Relaxed crystal structures

Ga2I3 (P21/c), relaxed in r2SCAN+rVV10:
{"group": "P2_1/c", "cell": {"a": 7.605, "b": 8.493, "c": 13.579, "beta": 123.12}, "sites": [["Ga", "4e", 0.1254, 0.0987, 0.0593], ["Ga", "4e", 0.2512, 0.6278, 0.294], ["I", "4e", 0.0605, 0.6629, 0.9146], ["I", "4e", 0.3134, 0.2027, 0.9576], ["I", "4e", 0.4145, 0.5132, 0.7639]]}

CaRh2GaSi (I4mm), relaxed in r2SCAN+rVV10:
{"group": "I4mm", "cell": {"a": 4.135, "c": 10.054}, "sites": [["Ca", "2a", 0, 0, 0], ["Rh", "4b", 0, 0.5, 0.2424], ["Ga", "2a", 0, 0, 0.3766], ["Si", "2a", 0, 0, 0.6338]]}

NaRh2GaP (I4mm), relaxed in r2SCAN+rVV10:
{"group": "I4mm", "cell": {"a": 4.041, "c": 9.975}, "sites": [["Na", "2a", 0, 0, 0], ["Rh", "4b", 0, 0.5, 0.2402], ["Ga", "2a", 0, 0, 0.3833], ["P", "2a", 0, 0, 0.6324]]}

NaRh2GaP (Cmcm), relaxed in r2SCAN+rVV10:
{"group": "Cmcm", "cell": {"a": 5.708, "b": 9.95, "c": 5.746}, "sites": [["Na", "4c", 0, 0.7508, 0.25], ["Rh", "8e", 0.255, 0, 0], ["Ga", "4c", 0, 0.1394, 0.25], ["P", "4c", 0, 0.3891, 0.25]]}

NaRh2GaAs (I4mm), relaxed in r2SCAN+rVV10:
{"group": "I4mm", "cell": {"a": 4.105, "c": 10.329}, "sites": [["Na", "2a", 0, 0, 0], ["Rh", "4b", 0, 0.5, 0.2466], ["Ga", "2a", 0, 0, 0.3767], ["As", "2a", 0, 0, 0.6273]]}

NaRhP (P4/nmm), relaxed in r2SCAN+rVV10:
{"group": "P4/nmm", "origin": 2, "cell": {"a": 3.92, "c": 6.746}, "sites": [["Rh", "2a", 0.75, 0.25, 0], ["P", "2c", 0.25, 0.25, 0.196], ["Na", "2c", 0.25, 0.25, 0.6445]]}

NaRhAs (P4/nmm), relaxed in r2SCAN+rVV10:
{"group": "P4/nmm", "origin": 2, "cell": {"a": 4.011, "c": 6.95}, "sites": [["Rh", "2a", 0.75, 0.25, 0], ["As", "2c", 0.25, 0.25, 0.2064], ["Na", "2c", 0.25, 0.25, 0.6527]]}
